Relaxed structures from a DFT study of the aqueous cleavage of the Si-O bond of Si(CH3)3-OSiH3 (a cluster model of a low-k organosilicate) by HF with acetic acid; 3 further explicit waters, its parts already together

They can include metastable forms and fragments. Learned potentials proposed many of the starting structures.

The reactants' complex (5 C, 1 F, 23 H, 6 O and 2 Si atoms, singlet), relaxed in B3LYP-D4 in a continuum of water:
37
pbc="F F F"
C 1.374 -0.968 -1.572
Si -0.308 -0.267 -1.937
C -0.396 0.44 -3.659
C -1.657 -1.52 -1.66
O -0.544 1.013 -0.851
Si -1.824 2.009 -0.504
F 0.894 1.893 2.706
C -2.446 -1.44 2.101
C -1.123 -0.738 2.199
O -1.216 0.505 2.629
O -0.053 -1.264 1.897
O 3.752 0.461 0.614
O 1.644 1.979 0.48
O 2.631 -1.117 2.507
H 1.446 -1.314 -0.53
H 2.164 -0.222 -1.748
H 1.566 -1.828 -2.234
H 0.368 1.221 -3.805
H -1.385 0.884 -3.859
H -0.223 -0.352 -4.406
H -1.611 -1.94 -0.644
H -1.55 -2.349 -2.38
H -2.656 -1.076 -1.805
H -1.365 2.983 0.508
H -2.965 1.222 0.018
H -2.252 2.724 -1.731
H 1.285 1.95 1.581
H -3.049 -0.949 1.321
H -2.304 -2.496 1.846
H -2.992 -1.342 3.051
H -0.324 0.988 2.661
H 3.912 -0.079 -0.176
H 3.404 -0.171 1.298
H 0.924 1.569 -0.064
H 2.462 1.38 0.428
H 2.753 -0.715 3.381
H 1.661 -1.073 2.339

The products' complex (5 C, 1 F, 23 H, 6 O and 2 Si atoms, singlet), relaxed in B3LYP-D4 in a continuum of water:
37
pbc="F F F"
C 0.152 1.427 -1.858
Si -0.582 2.077 -0.283
C 0.64 2.166 1.11
C -1.511 3.666 -0.527
O 2.288 -1.222 0.552
Si 3.456 -0.5 -0.367
F -1.718 0.958 0.189
C -0.177 -2.224 -2.527
C -0.758 -2.251 -1.146
O -0.109 -2.044 -0.12
O -2.046 -2.527 -1.099
O 1.14 -0.993 3.07
O -1.558 -0.57 2.582
O -2.868 -2.612 1.371
H 0.931 2.118 -2.221
H 0.614 0.442 -1.703
H -0.615 1.331 -2.644
H 0.148 2.462 2.05
H 1.135 1.195 1.264
H 1.417 2.913 0.879
H -0.815 4.46 -0.845
H -1.995 3.991 0.408
H -2.285 3.559 -1.304
H 3.566 -1.166 -1.69
H 4.729 -0.637 0.379
H 3.175 0.941 -0.584
H -2.378 -2.547 -0.134
H -0.316 -3.21 -2.996
H -0.718 -1.487 -3.138
H 0.889 -1.972 -2.49
H 1.425 -1.515 0.147
H 1.632 -1.009 2.216
H 1.498 -0.231 3.548
H -0.596 -0.728 2.741
H -1.587 0.045 1.828
H -2.39 -1.894 1.868
H -3.812 -2.412 1.473
